Relaxed surfaces of Sc4Se3S2 (C2/m)

Miller indices refer to the conventional cell with roughly a = 12.6 Å, b = 3.8 Å, c = 9.2 Å, beta = 119.0°. A slab's termination, or an adsorbate's site, needn't be the most stable one. Unless it was free, the lattice is the bulk crystal's, which may come from another functional.

A (31-2) slab (8 S, 16 Sc and 12 Se atoms), relaxed in r2SCAN+rVV10:
36
Lattice="8.3844 0 0 -0.0931 8.4694 0 0 0 23.0121" pbc="T T F"
Se 7.439 2.485 7.087
Se 4.196 4.238 7.409
Se 5.811 7.578 7.385
S 2.568 0.715 7.538
S 0.727 6.096 7.497
Sc 4.992 1.69 7.681
Sc 3.198 6.741 7.693
Sc 0.073 0.105 7.773
Sc 6.774 4.967 7.753
Se 1.636 3.384 10.111
Sc 0.709 5.899 10.103
Sc 2.485 0.892 10.195
Sc 4.216 4.184 10.191
S 6.661 5.089 10.21
Se 3.313 6.765 10.244
Sc 5.906 7.619 10.221
S -0.04 8.443 10.237
Se 5.08 1.677 10.251
Sc 0.001 0.038 12.821
Se 7.522 2.544 12.761
Sc 1.732 3.33 12.817
S 4.164 4.248 12.775
Sc 6.603 5.072 12.791
Se 0.811 5.925 12.768
S 5.848 7.601 12.802
Se 2.581 0.838 12.901
Sc 3.416 6.792 12.909
Sc 4.145 4.116 15.239
Sc 7.61 2.531 15.331
Sc 0.926 5.949 15.319
Sc 5.734 7.724 15.259
S 1.649 3.506 15.474
S 3.397 6.595 15.515
Se 6.697 5.113 15.627
Se -0.072 8.453 15.603
Se 5.163 1.736 15.925

A (101) slab (8 S, 16 Sc and 12 Se atoms), relaxed in r2SCAN+rVV10:
36
Lattice="3.7319 0 0 0 18.7497 0 0 0 23.1031" pbc="T T F"
S 1.866 5.456 7.213
Se 1.866 1.816 7.324
Se 1.866 9.092 7.371
Se 1.866 13.249 7.498
S 1.866 16.901 7.475
Sc 0 3.753 7.726
Sc 0 7.263 7.684
Sc 0 15.067 7.758
Sc 0 18.653 7.817
Sc 1.866 9.368 9.971
Sc 1.866 12.984 10.129
Sc 1.866 17.009 10.141
Sc 1.866 1.766 10.179
Se 0 3.734 10.242
Se 0 7.428 10.229
S 0 11.203 10.268
S 0 18.744 10.318
Se 0 14.981 10.362
Se 1.866 9.301 12.741
S 1.866 5.539 12.785
S 1.866 13.08 12.835
Se 1.866 1.798 12.861
Sc 0 3.766 12.924
Se 1.866 16.855 12.874
Sc 0 7.274 12.962
Sc 0 11.299 12.974
Sc 0 14.915 13.132
Sc 1.866 5.629 15.286
Sc 1.866 9.215 15.345
Sc 1.866 1.78 15.377
Sc 1.866 17.019 15.419
S 0 7.382 15.628
Se 0 11.034 15.606
Se 0 15.19 15.732
Se 0 3.717 15.779
S 0 0.077 15.89

A (001) slab (4 S, 8 Sc and 6 Se atoms), relaxed in r2SCAN+rVV10:
18
Lattice="3.7319 0 0 -1.866 6.2419 0 0 0 29.4212" pbc="T T F"
Se 0 5.783 7.402
Sc 0 1.084 8.378
S 1.866 2.803 9.041
Sc 0 4.454 9.734
Se 1.866 6.209 10.724
Sc 1.866 1.823 11.509
S 0 3.441 12.195
Sc 1.866 4.996 13.154
Se 1.866 0.56 13.887
Se 1.866 3.883 15.534
Sc 0 5.689 16.267
S 0 1.002 17.226
Sc 1.866 2.62 17.912
Se 0 4.477 18.697
Sc 1.866 6.231 19.687
S 1.866 1.64 20.38
Sc 0 3.359 21.043
Se 1.866 4.903 22.019

A (201) slab (6 S, 12 Sc and 9 Se atoms), relaxed in r2SCAN+rVV10:
27
Lattice="3.7319 0 0 1.866 13.3865 0 0 0 25.4635" pbc="T T F"
Se 1.866 10.541 7.446
S 1.866 6.937 7.982
Sc 3.732 8.81 8.093
Se 1.866 3.365 8.769
Sc 3.732 5.35 8.793
Sc 3.732 1.565 9.581
S 3.732 13.164 9.676
Sc 1.866 11.332 9.978
Se 3.732 9.461 10.559
Se 3.732 5.824 11.266
Sc 1.866 3.882 11.576
S 3.732 2.135 12.017
Sc 1.866 0.391 12.248
Se 1.866 11.826 12.732
Sc 3.732 9.875 13.215
S 1.866 8.13 13.446
Sc 3.732 6.384 13.887
Se 1.866 4.441 14.197
Se 1.866 0.804 14.904
Sc 1.866 12.32 15.486
S 3.732 10.488 15.787
Sc 1.866 8.701 15.883
Sc 1.866 4.915 16.67
Se 3.732 6.9 16.695
Sc 1.866 1.455 17.371
S 3.732 3.328 17.482
Se 1.866 13.111 18.018
